Relaxed structures from a DFT study of an O vacancy holding one H in amorphous Sn-Zn oxide (Sn:Zn = 1:2)

They can include metastable forms and reference structures, such as a clean host or a free molecule. Learned potentials proposed many of the starting structures, and made any amorphous part.

A periodic cell (HO87Sn22Zn44, net moment 1 μB), relaxed in HSE06:
154
Lattice="12.3919 0 0 0 12.3919 0 0 0 12.3919" pbc="T T T"
O 2.304 2.49 0.158
O 3.399 5.544 0.231
Zn 3.989 9.194 0.227
Sn 8.433 10.584 0.157
O 9.652 12.342 0.151
O 4.609 0.713 0.432
O 2.101 8.747 0.441
Sn 1.696 6.685 0.479
O 7.095 9.081 0.494
Zn 8.045 1.18 0.608
O 0.436 4.973 0.596
Zn 2.687 0.623 0.672
O 6.945 11.837 0.725
O 12.084 7.448 0.912
O 12.255 10.337 1.014
Zn 3.252 3.794 1.207
O 5.296 3.45 1.306
Zn 5.478 5.477 1.391
Sn 11.123 5.735 1.403
O 7.62 6.188 1.543
Sn 10.821 9.029 1.464
O 0.053 2.49 1.824
O 9.766 4.444 1.919
Zn 5.587 0.113 2.025
H 9.709 7.663 1.951
Zn 7.205 8.014 2.03
Zn 10.091 12.325 2.002
Zn 10.575 2.695 2.091
O 4.243 9.109 2.114
O 9.357 10.38 2.11
O 8.926 1.558 2.213
O 2.068 6.823 2.428
Zn 0.408 11.51 2.439
O 1.893 0.343 2.451
Zn 2.403 8.697 2.737
Zn 8.249 5.063 2.985
O 3.197 3.204 3.099
Zn 1.451 2.187 3.17
Sn 5.317 3.217 3.32
O 5.111 5.296 3.256
O 6.1 1.306 3.502
O 11.437 5.94 3.474
O 11.316 8.93 3.522
O 4.519 11.574 3.454
O 11.284 12.176 3.453
O 7.292 3.581 3.638
O 6.349 8.086 3.744
O 1.444 10.153 3.724
Zn 1.032 5.985 3.769
Sn 5.062 9.698 3.837
Zn 2.595 11.78 3.947
Sn 8.252 1.86 4.123
O 10.204 2.654 4.211
Zn 9.791 10.884 4.192
Zn 4.812 6.786 4.34
Sn 9.972 7.528 4.324
O 8.519 12.32 4.579
Zn 10.518 4.478 4.694
O 8.93 5.718 4.806
O 3.728 8.493 4.754
Zn 11.329 1.143 4.925
Zn 4.853 0.504 5.017
O 0.768 1.915 5.048
Zn 3.323 4.232 5.106
O 1.536 4.757 5.106
O 1.133 7.507 5.115
Sn 0.189 9.329 5.096
O 8.92 9.174 5.207
O 4.776 2.91 5.277
O 6.13 10.292 5.375
Zn 7.067 8.643 5.635
O 3.003 0.006 5.725
O 11.215 10.656 5.769
O 3.856 6.087 5.96
Zn 7.355 11.729 6.019
O 8.048 2.38 6.067
Zn 0.493 3.546 6.128
O 11.072 7.958 6.066
Zn 7.761 5.467 6.309
O 11.407 4.822 6.421
Sn 2.71 7.748 6.429
Zn 12.347 6.475 6.454
O 5.914 0.545 6.628
Zn 1.783 1.243 6.618
O 1.505 9.498 6.72
O 10.941 1.079 6.832
O 6.777 7.202 6.82
Sn 6.152 2.536 6.881
Sn 9.852 9.548 7.022
O 6.306 4.48 7.089
Zn 2.604 11.048 7.125
O 8.437 10.966 7.432
Zn 5.021 6.046 7.524
Zn 11.644 11.872 7.496
Zn 9.464 2.074 7.563
O 1.547 2.831 7.797
O 1.233 7.04 7.84
O 4.482 2.32 8.041
O 3.904 7.983 7.973
O 1.15 12.221 8.019
Zn 10.418 5.156 8.175
O 8.564 5.612 8.162
O 11.253 10.142 8.347
O 4.09 10.911 8.267
Zn 4.679 0.36 8.483
O 9.084 8.47 8.471
O 7.443 2.325 8.59
O 10.581 3.316 8.711
Sn 7.507 7.3 8.747
Zn 0.589 9.034 8.704
Zn 12.35 2.686 9.019
Zn 7.384 10.457 8.983
Zn 7.246 4.299 9.091
O 3.191 5.181 9.078
Sn 3.088 3.044 9.311
O 5.935 5.915 9.274
O 6.263 8.93 9.254
Sn 1.24 5.756 9.443
O 11.656 5.964 9.415
Sn 4.117 9.313 9.467
O 6.168 12.146 9.657
O 3.073 1.072 9.805
O 9.655 1.202 9.825
O 2.04 9.881 9.829
Sn 7.772 0.836 9.951
Sn 1.462 12.312 10.039
Zn 10.478 10.088 10.226
O 1.221 3.865 10.252
Zn 9.817 3.214 10.528
O 12.064 8.719 10.518
O 8.466 11.069 10.521
O 0.273 1.489 10.586
O 4.47 3.622 10.707
O 7.944 7.347 10.715
O 12.084 11.348 10.657
O 8.233 4.256 10.801
Sn 4.463 5.696 10.758
O 1.631 6.887 10.932
Zn 11.101 7.139 10.885
O 4.372 7.737 10.908
Zn 10.937 0.571 11.198
O 4.755 10.19 11.216
Zn 6.302 8.389 11.259
O 7.069 1.775 11.532
Zn 5.496 11.897 11.585
Sn 0.892 9.905 11.668
O 2.015 11.625 11.864
Zn 5.281 2.434 12.019
O 6.027 5.832 12.016
Sn 8.072 5.821 11.96
O 9.937 9.34 12.044
O 10.882 2.78 12.052
O 10.064 6.111 12.112
Sn 0.443 3.002 12.234

A periodic cell (HO87Sn22Zn44, charge -1), relaxed in r2SCAN:
154
Lattice="12.3919 0 0 0 12.3919 0 0 0 12.3919" pbc="T T T"
O 9.654 0.009 0.171
O 2.433 2.383 0.171
O 12.224 6.946 0.163
O 2.126 8.598 0.214
Zn 3.958 9.216 0.225
Sn 8.442 10.615 0.171
Sn 1.797 6.575 0.444
O 4.606 0.703 0.452
O 3.547 5.564 0.505
Zn 8.01 1.232 0.624
O 7.118 9.082 0.589
Zn 2.714 0.507 0.702
Sn 11.223 5.283 0.733
O 6.95 11.872 0.752
O 0.839 4.679 0.851
O 12.242 10.139 1.004
Zn 3.151 3.786 1.315
O 5.247 3.405 1.35
Zn 5.434 5.463 1.444
Sn 10.727 8.767 1.385
O 7.553 6.084 1.522
O 12.354 2.16 1.614
Zn 5.597 0.129 2.027
O 9.366 10.377 2.048
Zn 10.152 12.328 1.986
O 10.06 4.504 2.096
Zn 7.401 7.964 2.101
O 4.095 9.15 2.112
O 8.97 1.6 2.195
Zn 10.677 2.662 2.319
O 1.851 0.236 2.424
O 1.838 6.915 2.418
Zn 0.371 11.363 2.385
Zn 8.363 5.065 2.941
H 8.851 7.67 3.047
Zn 2.386 8.629 2.978
Zn 1.383 2.058 3.082
O 3.115 3.121 3.161
Sn 5.341 3.198 3.34
O 5.021 5.248 3.33
O 4.494 11.609 3.434
O 11.315 12.151 3.446
O 6.162 1.281 3.529
O 7.343 3.598 3.58
Zn 0.896 5.994 3.738
O 6.286 8.056 3.723
O 11.16 9.047 3.69
Sn 5.061 9.71 3.765
O 1.391 10.159 3.784
O 11.359 6.078 3.995
Zn 2.559 11.754 3.951
Sn 8.246 1.833 4.094
Zn 9.837 10.777 4.095
O 10.217 2.644 4.283
Zn 4.901 6.775 4.419
Sn 9.988 7.506 4.423
O 8.62 12.297 4.57
Zn 10.456 4.49 4.792
O 8.849 5.773 4.836
O 3.715 8.544 4.761
Zn 4.856 0.445 5.016
Zn 11.28 1.033 4.971
O 0.707 1.869 4.967
Zn 3.252 4.246 4.968
O 1.453 4.782 5.097
O 1.15 7.565 5.085
Sn 0.124 9.355 5.172
O 4.765 2.902 5.278
O 8.865 9.076 5.28
O 6.158 10.331 5.289
Zn 6.994 8.648 5.632
O 2.994 12.38 5.715
O 11.156 10.726 5.832
O 3.834 6.082 5.918
O 8.037 2.406 6.027
Zn 7.406 11.727 5.969
Zn 0.441 3.492 6.079
O 11.065 7.978 6.215
Zn 7.685 5.506 6.318
Zn 12.339 6.399 6.299
Sn 2.702 7.746 6.425
Zn 1.726 1.195 6.543
O 11.386 4.753 6.524
O 5.947 0.508 6.59
O 6.707 7.216 6.805
O 1.473 9.513 6.774
O 10.925 1.122 6.889
Sn 6.146 2.504 6.857
O 6.282 4.457 7.129
Sn 9.801 9.539 7.052
Zn 2.583 11.054 7.127
O 8.418 11.002 7.442
Zn 9.409 2.148 7.501
Zn 11.592 11.878 7.516
Zn 4.795 5.807 7.595
O 1.45 2.716 7.726
O 1.184 7.023 7.765
O 4.491 2.244 8.016
O 3.823 7.943 8.041
O 1.105 12.201 8.003
Zn 10.385 5.181 8.203
O 8.525 5.66 8.174
O 4.115 10.889 8.191
Zn 4.653 0.326 8.445
O 11.223 10.142 8.356
O 7.485 2.312 8.556
O 3.131 4.983 8.633
O 9.03 8.52 8.573
Zn 0.619 9.031 8.616
O 10.522 3.308 8.683
Sn 7.387 7.344 8.737
Zn 12.271 2.613 8.962
Zn 7.325 10.559 8.98
Zn 7.193 4.317 9.068
Sn 3.047 2.988 9.207
O 6.22 9.021 9.219
Sn 1.287 5.65 9.269
O 5.815 5.915 9.273
O 11.713 5.864 9.451
Sn 4.117 9.338 9.472
O 6.108 12.221 9.639
O 3.036 1.029 9.792
O 2.054 9.951 9.791
Sn 7.746 0.888 10.008
Sn 1.457 12.235 10.032
O 9.646 1.331 10.076
Zn 10.453 9.863 10.112
O 1.248 3.745 10.155
O 12.2 8.599 10.379
Zn 9.815 3.281 10.51
O 8.334 11.229 10.545
O 12.082 11.249 10.597
O 0.15 1.429 10.653
O 4.317 3.676 10.677
O 7.766 7.386 10.711
O 8.168 4.216 10.757
Sn 4.34 5.752 10.806
O 2.262 6.363 10.812
Zn 11.1 7.117 10.815
O 4.462 7.807 10.972
Zn 10.887 0.285 11.123
O 4.761 10.252 11.237
Zn 6.292 8.549 11.316
O 6.953 1.806 11.579
Zn 5.522 11.96 11.577
Sn 0.863 9.832 11.655
O 11.134 3.65 11.883
Sn 7.909 5.809 11.893
O 9.9 9.402 11.866
O 1.966 11.576 11.894
Zn 5.13 2.486 12.02
O 5.939 5.642 12.005
O 9.856 6.192 11.978
Sn 0.587 2.873 12.138

A periodic cell (HO87Sn22Zn44, charge -1), relaxed in HSE06:
154
Lattice="12.3919 0 0 0 12.3919 0 0 0 12.3919" pbc="T T T"
O 12.233 6.922 0.139
O 9.648 0.002 0.182
O 2.426 2.389 0.177
O 2.119 8.586 0.184
Zn 3.954 9.191 0.227
Sn 8.442 10.622 0.169
O 4.604 0.699 0.448
Sn 1.797 6.572 0.433
O 3.549 5.579 0.513
Zn 8.011 1.219 0.624
O 7.13 9.09 0.569
Zn 2.709 0.51 0.701
Sn 11.229 5.279 0.701
O 0.839 4.683 0.831
O 6.954 11.868 0.76
O 12.25 10.139 0.99
Zn 3.159 3.788 1.318
O 5.248 3.409 1.355
Sn 10.723 8.777 1.371
Zn 5.443 5.453 1.452
O 7.562 6.09 1.51
O 12.355 2.183 1.614
Zn 5.588 0.124 2.029
O 9.357 10.37 2.045
Zn 10.094 12.32 2.019
O 10.099 4.538 2.094
Zn 7.406 7.974 2.087
O 4.09 9.171 2.124
O 8.968 1.618 2.197
Zn 10.674 2.684 2.321
O 1.847 0.226 2.426
O 1.818 6.925 2.397
Zn 0.36 11.353 2.399
Zn 8.383 5.075 2.933
H 8.882 7.649 3.043
Zn 2.388 8.623 2.99
Zn 1.385 2.05 3.085
O 3.137 3.105 3.157
Sn 5.354 3.196 3.337
O 5.007 5.236 3.346
O 11.304 12.151 3.446
O 6.163 1.294 3.514
O 4.503 11.603 3.451
O 7.348 3.601 3.557
Zn 0.892 6.007 3.733
O 6.278 8.067 3.707
O 11.167 9.041 3.703
Sn 5.051 9.707 3.78
O 1.381 10.152 3.798
Zn 2.562 11.736 3.948
O 11.366 6.088 4.036
Sn 8.242 1.845 4.09
Zn 9.851 10.772 4.115
O 10.201 2.659 4.282
Zn 4.908 6.78 4.424
Sn 10 7.508 4.425
O 8.612 12.31 4.55
Zn 10.454 4.499 4.824
O 8.854 5.782 4.839
O 3.713 8.549 4.77
Zn 3.276 4.266 4.924
Zn 4.834 0.476 5.019
Zn 11.268 1.053 4.966
O 0.697 1.875 4.969
O 1.474 4.782 5.069
O 1.161 7.572 5.094
Sn 0.123 9.344 5.18
O 4.788 2.897 5.271
O 8.88 9.063 5.28
O 6.163 10.316 5.281
Zn 7.009 8.641 5.618
O 2.977 12.378 5.716
O 11.159 10.702 5.84
O 3.839 6.104 5.925
O 8.023 2.407 6.017
Zn 7.404 11.725 5.957
Zn 0.486 3.51 6.085
O 11.066 7.979 6.218
Zn 7.689 5.511 6.331
Zn 12.34 6.406 6.298
Sn 2.703 7.748 6.434
Zn 1.695 1.179 6.544
O 11.408 4.748 6.537
O 5.946 0.515 6.581
O 6.709 7.214 6.801
O 1.47 9.508 6.77
O 10.898 1.095 6.88
Sn 6.149 2.498 6.858
O 6.286 4.442 7.139
Sn 9.799 9.525 7.052
Zn 2.579 11.051 7.134
O 8.418 10.983 7.426
Zn 9.403 2.132 7.507
Zn 11.584 11.863 7.512
Zn 4.778 5.762 7.6
O 1.444 2.704 7.731
O 1.197 7.013 7.766
O 4.501 2.252 8.027
O 3.799 7.973 8.049
O 1.092 12.191 8.018
Zn 10.391 5.17 8.21
O 8.522 5.66 8.184
O 4.101 10.896 8.212
O 11.21 10.126 8.354
Zn 4.66 0.33 8.45
O 8.996 8.507 8.54
O 7.492 2.293 8.553
O 3.101 4.952 8.586
Zn 0.629 9.038 8.621
O 10.518 3.3 8.693
Sn 7.369 7.337 8.727
Zn 12.277 2.63 8.984
Zn 7.34 10.548 8.979
Zn 7.197 4.315 9.069
Sn 3.043 2.99 9.2
O 6.213 9.018 9.214
Sn 1.306 5.645 9.264
O 5.796 5.916 9.275
O 11.741 5.864 9.439
Sn 4.116 9.345 9.478
O 6.109 12.23 9.646
O 3.011 1.043 9.778
O 2.056 9.957 9.8
Sn 7.736 0.889 10.019
Sn 1.448 12.245 10.034
O 9.627 1.327 10.095
Zn 10.495 9.878 10.13
O 1.254 3.747 10.151
O 12.205 8.616 10.39
Zn 9.802 3.275 10.516
O 8.303 11.246 10.559
O 12.085 11.262 10.597
O 0.156 1.434 10.674
O 4.298 3.696 10.673
O 7.755 7.371 10.692
O 8.16 4.222 10.769
Sn 4.354 5.759 10.829
O 2.286 6.333 10.806
Zn 11.124 7.107 10.804
O 4.463 7.805 10.974
Zn 10.886 0.299 11.143
O 4.755 10.241 11.238
Zn 6.299 8.557 11.297
O 6.954 1.807 11.58
Zn 5.526 11.945 11.583
Sn 0.872 9.842 11.651
O 11.144 3.647 11.875
Sn 7.912 5.819 11.886
O 9.891 9.421 11.864
O 1.959 11.585 11.88
Zn 5.132 2.49 12.019
O 5.949 5.646 12.011
O 9.858 6.184 11.962
Sn 0.592 2.877 12.146

A periodic cell (O88Sn22Zn44), relaxed in r2SCAN:
154
Lattice="12.3919 0 0 0 12.3919 0 0 0 12.3919" pbc="T T T"
O 2.401 2.474 0.192
Zn 3.959 9.203 0.218
Sn 8.505 10.498 0.2
O 9.667 12.324 0.184
O 2.073 8.69 0.296
O 4.595 0.704 0.473
O 3.464 5.626 0.466
Sn 1.709 6.701 0.533
Zn 8.052 1.151 0.629
O 7.113 9.054 0.589
Zn 2.691 0.573 0.701
O 0.719 4.874 0.686
O 6.996 11.823 0.733
Sn 11.125 5.358 0.802
O 11.998 7.22 0.886
O 12.245 10.221 1.049
Zn 3.122 3.887 1.348
O 5.182 3.462 1.386
Zn 5.368 5.526 1.432
O 7.437 5.987 1.493
O 0.006 2.294 1.65
Sn 10.833 8.854 1.551
Zn 5.631 0.164 2.026
Zn 10.209 12.326 1.988
Zn 7.548 7.899 2.066
O 4.17 9.08 2.09
O 9.448 10.377 2.119
O 8.997 1.575 2.207
O 10.036 4.493 2.157
Zn 10.679 2.667 2.326
O 9.466 7.572 2.425
Zn 0.445 11.412 2.436
O 1.889 0.309 2.456
O 2.021 6.88 2.491
Zn 8.34 5.091 2.925
Zn 1.405 2.127 3.11
Zn 2.488 8.629 3.056
O 3.059 3.252 3.19
Sn 5.331 3.242 3.363
O 5.014 5.297 3.354
O 4.537 11.58 3.383
O 11.346 12.161 3.466
O 6.164 1.299 3.557
O 7.337 3.618 3.602
O 11.415 8.912 3.559
O 6.435 8.078 3.717
Sn 5.173 9.697 3.69
Zn 0.991 6.002 3.762
O 1.489 10.201 3.79
O 11.479 6 4.037
Zn 2.637 11.812 3.961
Sn 8.252 1.862 4.095
Zn 9.823 10.835 4.155
O 10.225 2.643 4.308
Sn 10.125 7.464 4.341
Zn 4.995 6.821 4.452
O 8.658 12.353 4.639
Zn 10.471 4.489 4.793
O 8.882 5.859 4.769
O 3.839 8.583 4.772
Zn 11.32 1.054 4.975
O 0.745 1.896 5.003
Zn 3.271 4.357 4.989
Zn 5.018 0.229 5.051
O 1.261 7.608 5.077
O 1.472 4.875 5.247
O 9.018 9.055 5.15
Sn 0.223 9.373 5.156
O 6.239 10.453 5.199
O 4.729 2.979 5.279
Zn 7.122 8.787 5.588
O 3.088 0.003 5.737
O 11.196 10.684 5.781
O 8.037 2.443 6.037
O 3.868 6.153 5.955
Zn 0.447 3.503 6.098
O 11.181 7.968 6.145
Zn 7.49 11.795 6.068
Zn 7.698 5.631 6.263
Zn 0.056 6.349 6.274
Sn 2.758 7.821 6.444
Zn 1.836 1.245 6.544
O 11.38 4.751 6.552
O 6.006 0.575 6.663
Sn 6.102 2.618 6.798
O 6.816 7.377 6.786
O 1.54 9.558 6.777
O 10.947 1.103 6.895
O 6.253 4.586 7.006
Sn 9.905 9.429 7.038
Zn 2.628 11.101 7.165
Zn 9.473 2.243 7.38
O 8.423 10.79 7.404
Zn 11.637 11.851 7.488
Zn 4.796 5.893 7.624
O 1.505 2.761 7.745
O 1.177 7.077 7.812
O 1.131 12.253 8.003
O 4.517 2.318 8.064
O 8.522 5.694 8.126
O 3.87 8.028 8.053
Zn 10.38 5.214 8.206
O 11.296 10.119 8.336
O 4.154 10.986 8.267
Zn 4.733 0.399 8.503
O 7.389 2.559 8.51
O 9.239 8.374 8.604
O 10.519 3.305 8.68
Sn 7.439 7.421 8.726
Zn 0.613 9.012 8.669
O 3.135 5.141 8.847
Zn 12.286 2.626 8.931
Zn 7.154 4.484 9.012
Zn 7.438 10.641 9.077
Sn 3.036 3.054 9.239
O 5.828 6.008 9.259
O 6.285 9.085 9.283
Sn 1.17 5.759 9.371
O 11.586 5.957 9.541
Sn 4.142 9.401 9.498
O 6.301 12.28 9.72
O 3.027 1.089 9.824
O 2.024 9.988 9.813
Sn 7.583 1.358 10.036
Sn 1.441 12.282 10.033
Zn 10.411 9.972 10.148
O 9.508 1.388 10.166
O 1.186 3.814 10.158
Zn 9.863 3.379 10.508
O 12.148 8.586 10.481
O 0.108 1.472 10.645
O 8.652 10.809 10.569
O 12.025 11.282 10.599
O 4.296 3.702 10.712
O 8.135 4.199 10.718
Zn 10.704 7.336 10.724
O 7.833 7.362 10.706
Sn 4.235 5.797 10.788
O 2.079 6.543 10.905
O 4.421 7.854 10.962
Zn 10.827 0.334 11.1
Zn 6.312 8.495 11.316
O 4.72 10.312 11.254
Zn 5.574 11.95 11.638
Sn 0.824 9.889 11.666
O 6.872 1.922 11.756
Sn 7.841 5.763 11.889
O 1.897 11.651 11.908
O 11.062 3.654 11.966
O 5.861 5.729 11.96
O 9.816 6.178 11.977
Zn 4.994 2.517 12.093
Sn 0.551 2.953 12.126
O 9.995 9.127 12.118

A periodic cell (HO87Sn22Zn44, charge +1), relaxed in r2SCAN:
154
Lattice="12.3919 0 0 0 12.3919 0 0 0 12.3919" pbc="T T T"
O 2.36 2.409 0.176
O 3.447 5.587 0.213
Zn 3.983 9.146 0.213
O 9.654 12.243 0.17
Sn 8.477 10.445 0.257
O 2.104 8.732 0.425
O 4.599 0.626 0.46
O 7.002 9.066 0.509
Zn 8.045 1.098 0.605
Sn 1.72 6.692 0.578
Zn 2.69 0.52 0.683
O 6.973 11.785 0.734
O 0.833 4.816 0.891
O 12.285 10.35 0.911
O 12.076 7.249 1.009
Sn 11.204 5.302 1.233
Zn 2.966 3.848 1.333
O 5.019 3.427 1.373
Zn 5.133 5.447 1.378
Sn 10.985 8.954 1.494
O 7.833 6.484 1.616
O 12.293 2.314 1.691
O 9.563 4.309 1.81
H 8.646 6.995 1.821
Zn 5.616 0.095 2.039
Zn 6.518 8.04 1.979
Zn 10.223 12.294 1.959
O 4.473 8.848 2.068
O 8.916 1.428 2.232
Zn 10.503 2.644 2.249
O 9.46 10.312 2.178
O 1.88 0.353 2.446
Zn 0.45 11.445 2.401
O 2.215 6.772 2.513
Zn 2.498 8.599 2.934
Zn 8.195 5.011 3.003
Zn 1.326 2.153 3.122
O 3 3.315 3.225
O 5.2 5.329 3.251
O 11.542 5.52 3.286
O 4.452 11.498 3.346
Sn 5.205 3.207 3.358
O 11.344 12.154 3.446
O 11.453 8.867 3.452
O 6.013 1.25 3.586
O 7.216 3.513 3.553
Zn 1.006 5.892 3.71
O 1.508 10.157 3.686
O 6.336 8.08 3.901
Sn 5.054 9.691 3.864
Zn 2.572 11.83 3.97
Sn 8.19 1.819 4.102
Sn 9.822 7.589 4.123
Zn 9.765 10.895 4.157
O 10.163 2.606 4.252
Zn 4.873 6.752 4.426
Zn 10.496 4.484 4.645
O 3.679 8.513 4.725
O 8.529 12.316 4.654
O 8.893 5.716 4.755
Zn 11.31 1.064 4.94
O 0.737 1.899 5.028
Zn 4.962 0.221 5.076
O 1.138 7.511 5.05
Sn 0.205 9.329 5.06
Zn 3.193 4.271 5.179
O 8.882 9.187 5.167
O 4.687 3.014 5.306
O 1.436 4.892 5.306
O 6.053 10.468 5.391
Zn 7.036 8.836 5.747
O 11.198 10.65 5.702
O 3.052 12.379 5.741
O 11.02 7.896 5.931
O 8.008 2.434 6.037
O 3.848 6.101 5.96
Zn 0.397 3.503 6.103
Zn 7.429 11.804 6.142
Zn 7.749 5.568 6.258
Zn 12.344 6.404 6.328
O 11.32 4.774 6.406
Sn 2.67 7.744 6.418
Zn 1.83 1.267 6.585
O 5.953 0.598 6.702
O 1.518 9.52 6.693
O 10.914 1.03 6.845
Sn 6.087 2.641 6.815
O 6.8 7.319 6.838
O 6.27 4.601 7.015
Sn 9.903 9.466 6.96
Zn 2.587 11.062 7.174
Zn 9.482 2.196 7.356
O 8.411 10.812 7.437
Zn 5.013 6.14 7.544
Zn 11.658 11.828 7.509
O 1.537 2.837 7.766
O 1.184 7.054 7.809
O 3.953 7.995 7.912
O 1.16 12.282 8.019
O 4.494 2.334 8.051
Zn 10.395 5.155 8.137
O 8.572 5.69 8.104
O 11.302 10.078 8.273
O 4.078 10.973 8.329
Zn 4.722 0.383 8.495
O 7.4 2.55 8.525
O 9.263 8.417 8.548
O 10.529 3.263 8.663
Sn 7.549 7.398 8.744
Zn 0.536 8.98 8.664
Zn 12.331 2.732 8.974
Zn 7.284 4.45 9.027
O 3.231 5.263 9.088
Zn 7.421 10.627 9.094
O 6.29 9.024 9.231
Sn 3.105 3.099 9.288
O 5.977 5.967 9.287
Sn 1.257 5.744 9.401
O 11.661 5.851 9.386
Sn 4.112 9.3 9.448
O 6.295 12.262 9.743
O 2.057 9.611 9.797
O 3.066 1.151 9.854
Sn 7.583 1.341 10.045
Sn 1.406 0.087 10.059
Zn 10.167 9.51 10.114
O 9.511 1.356 10.207
O 1.298 3.823 10.211
O 11.94 8.714 10.511
O 12.172 11.328 10.482
Zn 9.954 3.329 10.562
O 8.636 10.669 10.602
O 0.06 1.549 10.663
O 4.516 3.635 10.691
O 8.282 4.285 10.734
O 7.908 7.393 10.721
Sn 4.573 5.69 10.779
O 4.384 7.717 10.91
Zn 10.75 0.105 10.994
Zn 11.389 6.948 11.011
O 1.216 6.743 11.062
Zn 6.311 8.511 11.213
O 4.756 10.18 11.214
Sn 0.911 9.879 11.554
Zn 5.547 11.846 11.63
O 6.925 1.968 11.762
O 2.055 11.6 11.775
Sn 8.12 5.842 11.927
O 11.144 3.806 11.981
Zn 5.026 2.416 12.117
Sn 0.517 2.968 12.18
O 6.105 5.783 12.178
O 10.046 6.248 12.226
O 9.875 9.024 12.265

A periodic cell (HO87Sn22Zn44, charge +1), relaxed in HSE06:
154
Lattice="12.3919 0 0 0 12.3919 0 0 0 12.3919" pbc="T T T"
O 2.341 2.413 0.185
O 3.443 5.601 0.206
Zn 3.974 9.14 0.213
O 9.65 12.221 0.178
Sn 8.488 10.435 0.256
O 2.094 8.725 0.397
O 4.598 0.614 0.453
O 7.008 9.071 0.497
Zn 8.048 1.077 0.603
Sn 1.711 6.694 0.574
Zn 2.686 0.52 0.678
O 6.981 11.769 0.739
O 0.822 4.828 0.883
O 12.297 10.346 0.905
O 12.067 7.252 1.017
Sn 11.205 5.313 1.229
Zn 2.971 3.846 1.331
O 5.016 3.424 1.376
Zn 5.13 5.434 1.362
Sn 11.001 8.964 1.496
O 7.841 6.482 1.597
O 12.292 2.329 1.695
O 9.578 4.324 1.809
H 8.663 6.971 1.794
Zn 5.607 0.088 2.038
Zn 6.569 8.075 1.991
Zn 10.172 12.282 1.986
O 4.462 8.892 2.083
O 8.911 1.44 2.233
O 9.461 10.302 2.18
Zn 10.499 2.657 2.258
O 1.879 0.343 2.447
Zn 0.438 11.444 2.413
O 2.204 6.786 2.497
Zn 2.507 8.608 2.929
Zn 8.205 5.011 3.003
Zn 1.331 2.145 3.125
O 3.018 3.309 3.224
O 5.191 5.325 3.244
O 11.555 5.501 3.268
Sn 5.213 3.214 3.354
O 11.458 8.872 3.445
O 4.463 11.501 3.376
O 11.333 12.156 3.449
O 7.217 3.509 3.542
O 6.002 1.267 3.57
Zn 1.005 5.9 3.702
O 1.495 10.152 3.696
O 6.323 8.093 3.893
Sn 5.044 9.695 3.883
Zn 2.571 11.812 3.97
Sn 8.184 1.825 4.101
Sn 9.82 7.594 4.116
Zn 9.766 10.893 4.174
O 10.143 2.615 4.257
Zn 4.855 6.76 4.402
Zn 10.501 4.498 4.643
O 8.508 12.321 4.633
O 3.675 8.519 4.729
O 8.892 5.719 4.757
Zn 11.302 1.08 4.938
O 0.728 1.91 5.033
Zn 4.936 0.27 5.071
O 1.143 7.515 5.058
Sn 0.202 9.316 5.059
Zn 3.214 4.285 5.162
O 8.889 9.174 5.175
O 4.708 3.017 5.301
O 1.457 4.902 5.294
O 6.053 10.444 5.399
Zn 7.042 8.822 5.742
O 11.204 10.626 5.705
O 3.034 12.382 5.745
O 11.021 7.897 5.918
O 7.992 2.42 6.034
O 3.853 6.121 5.959
Zn 0.431 3.526 6.107
Zn 7.417 11.793 6.128
Zn 7.76 5.565 6.272
Zn 12.351 6.411 6.334
O 11.333 4.779 6.402
Sn 2.67 7.747 6.421
Zn 1.801 1.26 6.593
O 5.944 0.607 6.694
O 1.519 9.514 6.684
O 10.89 0.996 6.836
Sn 6.085 2.643 6.818
O 6.805 7.313 6.849
O 6.278 4.592 7.021
Sn 9.904 9.459 6.955
Zn 2.583 11.061 7.182
Zn 9.485 2.181 7.354
O 8.419 10.807 7.423
Zn 5.033 6.159 7.532
Zn 11.658 11.811 7.511
O 1.539 2.844 7.773
O 1.204 7.043 7.811
O 3.947 8.014 7.907
O 1.151 12.281 8.035
O 4.505 2.343 8.068
Zn 10.403 5.142 8.136
O 8.577 5.695 8.117
O 11.298 10.055 8.266
O 4.064 10.974 8.352
Zn 4.737 0.379 8.491
O 7.399 2.545 8.524
O 9.248 8.417 8.528
O 10.529 3.254 8.669
Sn 7.549 7.395 8.744
Zn 0.543 8.976 8.668
Zn 12.34 2.757 9.001
Zn 7.285 4.454 9.025
O 3.226 5.262 9.108
Zn 7.441 10.618 9.091
O 6.295 9.018 9.224
Sn 3.105 3.106 9.29
O 5.975 5.969 9.287
Sn 1.266 5.745 9.408
O 11.682 5.854 9.368
Sn 4.112 9.297 9.45
O 6.317 12.268 9.745
O 3.039 1.169 9.846
O 2.063 9.585 9.807
Sn 7.573 1.359 10.046
Sn 1.393 0.109 10.065
Zn 10.171 9.499 10.101
O 9.489 1.354 10.229
O 1.304 3.829 10.208
O 11.943 8.722 10.526
O 12.175 11.339 10.477
Zn 9.947 3.326 10.572
O 8.645 10.645 10.61
O 0.062 1.559 10.684
O 4.501 3.644 10.698
O 8.274 4.286 10.746
O 7.909 7.384 10.712
Sn 4.578 5.691 10.778
O 4.388 7.709 10.898
Zn 10.743 0.106 11.006
Zn 11.403 6.939 11.006
O 1.198 6.725 11.069
Zn 6.311 8.505 11.203
O 4.759 10.164 11.21
Sn 0.912 9.887 11.543
Zn 5.559 11.83 11.632
O 6.924 1.955 11.762
O 2.046 11.605 11.756
Sn 8.122 5.848 11.916
O 11.151 3.81 11.983
Zn 5.033 2.414 12.12
Sn 0.51 2.975 12.197
O 6.111 5.784 12.167
O 10.045 6.234 12.216
O 9.874 9.011 12.294
